Relaxed surfaces of ZnAs6 (Cm)

Miller indices refer to the conventional cell with roughly a = 30.7 Å, b = 3.7 Å, c = 6.7 Å, beta = 96.0°. A slab's termination, or an adsorbate's site, needn't be the most stable one. Unless it was free, the lattice is the bulk crystal's, which may come from another functional.

A (201) slab (24 As and 4 Zn atoms), relaxed in r2SCAN with the first 12 atoms held:
28
Lattice="3.7415 0 0 1.8708 16.947 0 0 0 25.4059" pbc="T T F"
As 1.871 10.509 11.038
As 3.742 9.434 12.266
Zn 3.742 6.965 12.446
As 1.871 0.021 12.96
As 3.742 3.174 13.106
As 1.871 13.785 13.293
As 1.871 6.347 13.816
As 3.742 1.02 14.318
Zn 3.742 10.542 14.439
As 3.742 15 14.45
As 1.871 4.016 14.557
As 1.871 11.956 14.906
As 3.742 14.33 6.957
As 3.742 0.54 7.098
As 1.871 11.172 7.253
As 1.871 3.677 7.765
As 1.871 15.332 8.307
As 3.742 12.354 8.438
As 1.871 1.379 8.564
As 1.871 9.326 8.852
Zn 3.742 7.924 8.976
As 1.871 4.296 10.09
As 3.742 5.933 10.23
As 1.871 7.077 16.15
As 3.742 8.686 16.066
As 1.871 13.297 17.007
Zn 3.742 10.342 17.706
As 3.742 12.534 18.489

A (001) slab (24 As and 4 Zn atoms), relaxed in r2SCAN with the first 12 atoms held:
28
Lattice="3.7415 0 0 1.8708 15.4738 0 0 0 24.8631" pbc="T T F"
As 1.871 8.236 9.733
Zn 1.871 14.442 10.308
As 1.871 2.781 10.382
As 3.742 1.314 11.098
As 3.742 10.906 11.113
As 3.742 13.342 11.333
Zn 3.742 1.494 13.53
As 1.871 4.929 13.729
As 3.742 13.185 13.774
As 1.871 14.673 14.429
As 1.871 2.618 14.509
As 3.742 7.993 14.655
As 3.742 12.945 7.044
As 1.871 4.793 7.125
Zn 3.742 1.121 7.499
As 1.871 14.252 7.842
As 1.871 2.48 7.917
As 3.742 7.842 8.095
As 3.742 5.439 8.677
As 1.871 10.707 9.429
As 3.742 5.599 15.277
As 1.871 10.9 15.961
As 1.871 8.439 16.287
Zn 1.871 14.563 16.893
As 1.871 2.744 16.996
As 3.742 11.187 17.619
As 3.742 1.42 17.862
As 3.742 13.538 18.218
